Relaxed structures from a DFT study of Hf(NMe2)4 adsorbed on bare bixbyite In2O3(111)

They can include metastable forms and reference structures, such as a clean host or a free molecule. Learned potentials proposed many of the starting structures, and made any amorphous part.

A slab (C8H24HfIn48N4O72), relaxed in r2SCAN+rVV10 with the first 40 atoms held:
157
Lattice="14.3236 0 0 -7.1618 12.4046 0 0 0 32" pbc="T T F"
O -0.072 6.263 5
O 1.769 9.211 5
O -1.705 9.331 5
O 3.417 6.011 5.369
O -3.668 6.436 5.37
O 0.243 12.359 5.369
O 10.505 0.03 5.508
O 8.788 2.981 5.468
O 1.933 3.287 5.507
O 5.347 3.3 5.468
O 7.343 6.12 5.468
O 9.039 9.083 5.508
In -0.003 8.268 5.784
In 6.966 1.944 5.857
In 9.152 5.06 5.857
In 5.36 5.396 5.857
In -1.804 5.543 5.966
In 3.259 8.071 5.965
In -1.462 11.191 5.966
In 10.611 2.016 6.104
In 3.6 2.203 6.105
In 1.517 5.307 6.093
In 7.268 8.181 6.105
In -3.327 8.433 6.094
In 1.802 11.065 6.093
In 0.326 2.225 6.333
In -5.4 11.005 6.333
In 5.066 11.575 6.333
O 1.904 0.682 6.372
O 12.775 1.308 6.37
O 6.798 10.41 6.373
O 5.116 0.781 6.595
O 11.085 4.04 6.595
O 5.277 7.579 6.595
O -0.346 4.232 6.854
O 3.665 9.989 6.854
O -3.326 10.585 6.854
O 1.596 7.308 7.069
O -1.633 7.364 7.07
O 0.03 10.133 7.069
O 8.789 5.152 7.942
O 7.218 2.186 7.961
O 5.452 5.058 7.954
O 10.52 1.807 8.23
O 3.478 2.374 8.236
O 7.486 8.207 8.233
O 1.94 4.858 8.357
O -3.913 8.299 8.367
O 1.959 11.639 8.372
O 0.311 1.982 8.465
O -5.587 11.134 8.473
O 5.277 11.682 8.471
In 10.528 3.978 8.739
In 2.052 0.82 8.815
In 5.366 1.28 8.774
In 12.583 1.363 8.83
In 5.6 7.13 8.752
In 6.849 10.222 8.822
In 0.002 4.126 8.964
In 7.159 4.137 8.961
In -3.561 10.329 8.985
In 3.567 10.339 8.972
In 1.741 6.907 9.107
In -2.043 7.442 9.124
In 0.278 10.466 9.145
In 8.715 1.143 9.193
In 3.793 4.282 9.178
In 8.97 6.974 9.17
O -0.289 6.258 9.448
O 1.874 8.992 9.472
O -1.582 9.543 9.524
O -1.933 3.398 9.582
O 5.179 9.036 9.582
O -3.244 12.376 9.592
O 10.828 5.86 9.674
O 3.799 6.46 9.711
O 6.84 0.085 9.801
O 5.508 3.13 9.966
O 8.869 3.239 9.972
O 7.097 6.072 9.982
O 1.63 0.907 10.868
O 12.747 0.968 10.884
O 7.129 10.551 10.873
O 0.347 4.022 11.086
O -3.809 10.115 11.124
O 3.489 10.686 11.097
O 9.123 0.739 11.305
O 3.243 4.238 11.348
O 9.205 7.495 11.323
O -1.94 7.489 11.407
In -0.33 6.023 11.582
O 1.536 6.957 11.597
In 2.081 9.095 11.598
O 0.324 10.227 11.55
In -1.781 9.588 11.719
In 10.729 6.043 11.794
In 3.707 6.263 11.838
In 5.353 9.61 11.847
In -3.832 12.26 11.817
In -1.506 2.961 11.868
In 8.627 9.484 11.948
In 7.194 0.082 11.957
In 11.084 0.208 11.974
In 1.81 2.732 11.965
In 8.994 2.898 12.064
In 5.187 3.232 12.056
In 7.363 6.338 12.074
In 0.009 0.003 12.156
O 6.999 2.221 12.443
O 3.806 8.248 12.449
O -1.925 4.972 12.463
O 8.989 4.99 12.484
O 5.534 5.312 12.483
O 3.676 1.845 12.554
O 10.926 2.27 12.616
O 6.925 8.329 12.581
O -1.877 11.661 12.565
O -5.449 11.345 12.945
O 0.096 2.003 12.963
O 5.398 11.464 12.952
H 2.34 11.044 13.694
H -3.85 8.304 13.883
H -1.694 7.16 14.002
N -1.945 9.265 13.986
H 0.963 9.99 14.047
H -3.921 10.063 14.104
H -0.194 8.09 14.155
N 0.52 12.064 14.168
C 1.442 10.935 14.326
C -1.25 8.062 14.444
C -3.357 9.16 14.379
H 9.323 0.972 14.505
H 7.729 1.717 14.656
Hf -1.494 11.305 14.696
C 8.293 0.808 14.855
H 4.21 2.178 14.904
H 2.213 0.748 15.144
H 5.808 1.475 15.072
N 4.213 0.113 15.317
H 1.794 10.847 15.358
C 4.784 1.436 15.474
H -1.305 7.958 15.532
H -3.461 9 15.461
H -4.747 11.471 15.611
C 2.832 0.064 15.739
H 8.341 0.634 15.938
H 0.527 9.197 16.168
H 4.835 1.743 16.529
N -0.944 10.664 16.602
H 2.737 0.353 16.796
C 0.051 9.689 17.014
H -0.396 8.904 17.643
H 0.845 10.156 17.617
H -2.309 11.942 17.587
C -1.548 11.199 17.818
H -2.017 10.401 18.412
H -0.79 11.668 18.463

A slab (C8H24HfIn48N4O72), relaxed in r2SCAN+rVV10 with the first 40 atoms held:
157
Lattice="14.3236 0 0 -7.1618 12.4046 0 0 0 32" pbc="T T F"
O -0.072 6.263 5
O 1.769 9.211 5
O -1.705 9.331 5
O 3.417 6.011 5.369
O -3.668 6.436 5.37
O 0.243 12.359 5.369
O 10.505 0.03 5.508
O 8.788 2.981 5.468
O 1.933 3.287 5.507
O 5.347 3.3 5.468
O 7.343 6.12 5.468
O 9.039 9.083 5.508
In -0.003 8.268 5.784
In 6.966 1.944 5.857
In 9.152 5.06 5.857
In 5.36 5.396 5.857
In -1.804 5.543 5.966
In 3.259 8.071 5.965
In -1.462 11.191 5.966
In 10.611 2.016 6.104
In 3.6 2.203 6.105
In 1.517 5.307 6.093
In 7.268 8.181 6.105
In -3.327 8.433 6.094
In 1.802 11.065 6.093
In 0.326 2.225 6.333
In -5.4 11.005 6.333
In 5.066 11.575 6.333
O 1.904 0.682 6.372
O 12.775 1.308 6.37
O 6.798 10.41 6.373
O 5.116 0.781 6.595
O 11.085 4.04 6.595
O 5.277 7.579 6.595
O -0.346 4.232 6.854
O 3.665 9.989 6.854
O -3.326 10.585 6.854
O 1.596 7.308 7.069
O -1.633 7.364 7.07
O 0.03 10.133 7.069
O 5.463 5.024 7.934
O 7.211 2.191 7.952
O 8.843 5.172 7.975
O 10.531 1.826 8.234
O 3.46 2.376 8.233
O 7.496 8.209 8.226
O 1.966 11.651 8.345
O 1.901 4.881 8.379
O -3.908 8.279 8.355
O 0.305 2.006 8.474
O -5.583 11.123 8.474
O 5.289 11.694 8.463
In 5.606 7.133 8.731
In 2.038 0.815 8.829
In 5.341 1.283 8.753
In 12.582 1.376 8.827
In 10.525 4.01 8.786
In 6.851 10.221 8.825
In 7.154 4.13 8.964
In -0.018 4.165 8.997
In -3.561 10.306 9.005
In 3.582 10.361 8.96
In 1.735 6.931 9.124
In -2.074 7.377 9.077
In 0.286 10.434 9.127
In 8.714 1.134 9.164
In 3.786 4.28 9.166
In 8.96 6.984 9.206
O 1.889 9.04 9.436
O -1.948 3.432 9.6
O -0.361 6.306 9.607
O 5.181 9.042 9.566
O -1.554 9.399 9.602
O -3.253 12.356 9.582
O 6.816 0.038 9.697
O 3.837 6.44 9.651
O 8.855 3.194 9.948
O 10.86 5.913 9.866
O 5.509 3.105 9.979
O 7.061 6.063 9.955
O 1.625 0.91 10.876
O 12.714 0.996 10.878
O 7.117 10.567 10.874
O 0.293 4.045 11.125
O -3.801 10.046 11.127
O 3.508 10.722 11.074
O 9.031 0.694 11.338
O 3.213 4.221 11.305
O 1.682 7.003 11.338
O 9.11 7.523 11.282
In 2.126 9.127 11.576
O 0.383 10.275 11.585
In 7.04 0.069 11.829
In -0.169 6.061 11.769
In 3.72 6.271 11.777
In -1.725 9.61 11.75
In 5.354 9.64 11.849
In -1.553 3.005 11.856
In -3.833 12.233 11.855
In 11.056 0.227 11.974
In 1.786 2.734 11.975
In 8.901 2.844 12.046
In 10.553 6.105 12.026
In 7.27 6.35 12.047
In 8.607 9.492 11.968
In 5.137 3.203 12.073
In -0.009 0.019 12.156
O 8.803 4.909 12.348
O -1.698 7.623 12.38
O 3.839 8.264 12.422
O 6.931 2.117 12.469
O 5.482 5.286 12.478
O -1.885 11.586 12.456
O 3.639 1.834 12.59
O 10.873 2.299 12.566
O 6.883 8.334 12.589
O -1.981 5.031 12.663
O -5.467 11.355 12.935
O 0.04 2.018 12.95
O 5.379 11.496 12.951
H -3.807 8.87 13.639
H 2.047 4.705 13.921
N 0.422 6.079 13.935
H 2.307 7.083 13.912
H 0.88 8.141 13.977
H 0.435 3.962 14.125
N -3.93 6.823 14.156
H 8.887 8.321 14.163
C 1.292 7.186 14.319
C -4.35 8.21 14.322
H -2.016 9.657 14.342
C 1.042 4.835 14.375
Hf -1.746 6.41 14.442
H -1.507 3.281 14.661
H 8.459 6.122 14.718
H 9.764 4.938 14.891
C 9.516 5.993 14.992
H -0.415 9.913 15.054
C -1.416 9.482 15.236
H -4.151 8.577 15.336
H 1.398 7.246 15.407
H 1.198 4.827 15.462
N -1.347 8.082 15.583
C -1.875 3.53 15.655
H 11.469 3.045 15.772
N -1.973 4.966 15.856
H 9.613 6.28 16.046
H -1.878 10.083 16.032
H -1.19 3.072 16.382
C -0.663 7.95 16.862
H 0.286 8.505 16.864
H -0.434 6.906 17.087
C -2.462 5.233 17.198
H 10.922 4.695 17.385
H -2.654 6.296 17.35
H -1.269 8.35 17.688
H -1.743 4.904 17.962

A slab (C8H24HfIn48N4O72), relaxed in r2SCAN+rVV10 with the first 40 atoms held:
157
Lattice="14.3236 0 0 -7.1618 12.4046 0 0 0 32" pbc="T T F"
O -0.072 6.263 5
O 1.769 9.211 5
O -1.705 9.331 5
O 3.417 6.011 5.369
O -3.668 6.436 5.37
O 0.243 12.359 5.369
O 10.505 0.03 5.508
O 8.788 2.981 5.468
O 1.933 3.287 5.507
O 5.347 3.3 5.468
O 7.343 6.12 5.468
O 9.039 9.083 5.508
In -0.003 8.268 5.784
In 6.966 1.944 5.857
In 9.152 5.06 5.857
In 5.36 5.396 5.857
In -1.804 5.543 5.966
In 3.259 8.071 5.965
In -1.462 11.191 5.966
In 10.611 2.016 6.104
In 3.6 2.203 6.105
In 1.517 5.307 6.093
In 7.268 8.181 6.105
In -3.327 8.433 6.094
In 1.802 11.065 6.093
In 0.326 2.225 6.333
In -5.4 11.005 6.333
In 5.066 11.575 6.333
O 1.904 0.682 6.372
O 12.775 1.308 6.37
O 6.798 10.41 6.373
O 5.116 0.781 6.595
O 11.085 4.04 6.595
O 5.277 7.579 6.595
O -0.346 4.232 6.854
O 3.665 9.989 6.854
O -3.326 10.585 6.854
O 1.596 7.308 7.069
O -1.633 7.364 7.07
O 0.03 10.133 7.069
O 7.234 2.219 7.934
O 5.423 5.07 7.972
O 8.817 5.151 7.952
O 10.529 1.81 8.232
O 3.46 2.387 8.227
O 7.473 8.209 8.235
O -3.919 8.287 8.349
O 1.941 4.882 8.359
O 1.982 11.617 8.378
O 0.313 2 8.472
O -5.611 11.14 8.465
O 5.267 11.666 8.476
In 5.338 1.291 8.732
In 2.044 0.824 8.829
In 12.59 1.357 8.826
In 10.536 3.986 8.752
In 5.583 7.112 8.784
In 6.84 10.211 8.825
In 7.164 4.134 8.961
In 0.01 4.157 8.991
In -3.602 10.331 8.962
In 3.559 10.306 8.996
In 1.789 6.923 9.096
In -2.031 7.438 9.121
In 0.294 10.443 9.125
In 8.717 1.142 9.163
In 3.789 4.274 9.204
In 8.978 6.981 9.168
O -1.612 9.523 9.438
O -0.238 6.331 9.549
O -1.923 3.405 9.581
O 1.881 8.956 9.582
O 5.166 9.007 9.607
O -3.261 12.373 9.573
O 6.822 0.101 9.655
O 10.871 5.884 9.703
O 3.776 6.455 9.848
O 7.128 6.075 9.946
O 5.534 3.088 9.954
O 8.873 3.22 9.977
O 1.616 0.882 10.881
O 12.724 0.951 10.875
O 7.112 10.521 10.878
O 0.349 4.062 11.112
O -3.872 10.086 11.081
O 3.504 10.622 11.134
O 9.056 0.676 11.304
O 3.237 4.128 11.284
O 9.204 7.477 11.344
O 0.265 10.354 11.355
O -1.917 7.597 11.583
In -1.8 9.682 11.576
In -0.3 6.082 11.689
In 7.029 0.089 11.778
In 10.741 6.065 11.833
In 1.998 9.188 11.762
In 5.349 9.572 11.847
In -1.519 2.968 11.854
In -3.858 12.226 11.858
In 11.057 0.182 11.959
In 1.795 2.708 11.977
In 5.179 3.143 12.044
In 3.675 6.111 12.004
In 7.389 6.292 12.044
O 1.506 7.049 12.047
In 8.605 9.464 11.977
In 8.973 2.854 12.069
In 7.152 12.392 12.157
O 5.629 5.199 12.329
O -1.908 11.594 12.438
O 6.996 2.114 12.473
O -1.923 4.986 12.459
O 9.012 4.95 12.47
O 3.663 1.803 12.602
O 10.91 2.237 12.583
O 6.9 8.279 12.576
O 3.837 8.202 12.721
O 0.059 1.994 12.945
O 5.387 11.442 12.95
O -5.482 11.318 12.957
H 1.4 4.804 13.743
H 1.933 11.791 13.835
N 1.719 9.673 13.944
H -0.167 10.661 13.93
H -0.24 8.887 13.966
H 3.452 10.895 14.106
H 2.701 3.663 14.206
N 3.265 5.704 14.181
C 0.312 9.759 14.331
C 2.384 10.913 14.341
C 2.268 4.66 14.392
H 0.039 6.308 14.376
Hf 2.836 7.853 14.606
H 4.832 4.357 14.712
H 5.185 9.884 14.722
H 5.253 6.066 14.841
C 4.446 5.348 14.985
H 1.901 4.651 15.425
C 0.005 6.638 15.418
H 0.196 9.787 15.42
H 2.283 11.098 15.419
H -0.877 7.291 15.523
H 6.269 8.846 15.649
C 5.303 9.369 15.676
N 1.22 7.327 15.791
N 4.213 8.442 15.947
H -0.186 5.745 16.03
H 4.184 5.309 16.051
H 5.359 10.142 16.454
C 1.063 7.876 17.13
C 4.397 7.81 17.241
H 0.139 8.467 17.213
H 5.367 7.295 17.291
H 3.618 7.072 17.442
H 1.894 8.533 17.391
H 1.002 7.085 17.892
H 4.377 8.552 18.052

The free adsorbate (C8H24HfN4), relaxed in r2SCAN+rVV10:
37
C8H24HfN4
Hf -0.019 0.034 -0.029
C -1.817 -1.615 -1.932
N -0.773 -1.629 -0.929
C -0.396 -2.979 -0.569
H -1.493 -2.105 -2.862
H -2.722 -2.14 -1.588
H -2.101 -0.588 -2.179
H -1.248 -3.551 -0.171
H 0.383 -2.973 0.199
H -0.007 -3.535 -1.435
C 2.47 1.592 -0.383
N 1.691 0.536 -0.999
C 2.337 -0.009 -2.17
H 1.969 1.973 0.515
H 3.467 1.241 -0.075
H 2.616 2.444 -1.063
H 1.73 -0.807 -2.599
H 3.329 -0.424 -1.931
H 2.489 0.758 -2.944
C -2.688 1.226 0.36
N -1.371 1.544 -0.154
C -1.29 2.887 -0.676
H -2.726 0.191 0.723
H -3.464 1.323 -0.414
H -2.974 1.877 1.199
H -0.288 3.087 -1.059
H -2.002 3.046 -1.5
H -1.516 3.638 0.095
C 1.671 -1.092 2.246
N 0.458 -0.373 1.916
C -0.282 -0.004 3.102
H 2.24 -1.329 1.342
H 2.329 -0.502 2.903
H 1.459 -2.039 2.765
H -1.186 0.551 2.839
H -0.588 -0.887 3.684
H 0.314 0.633 3.773
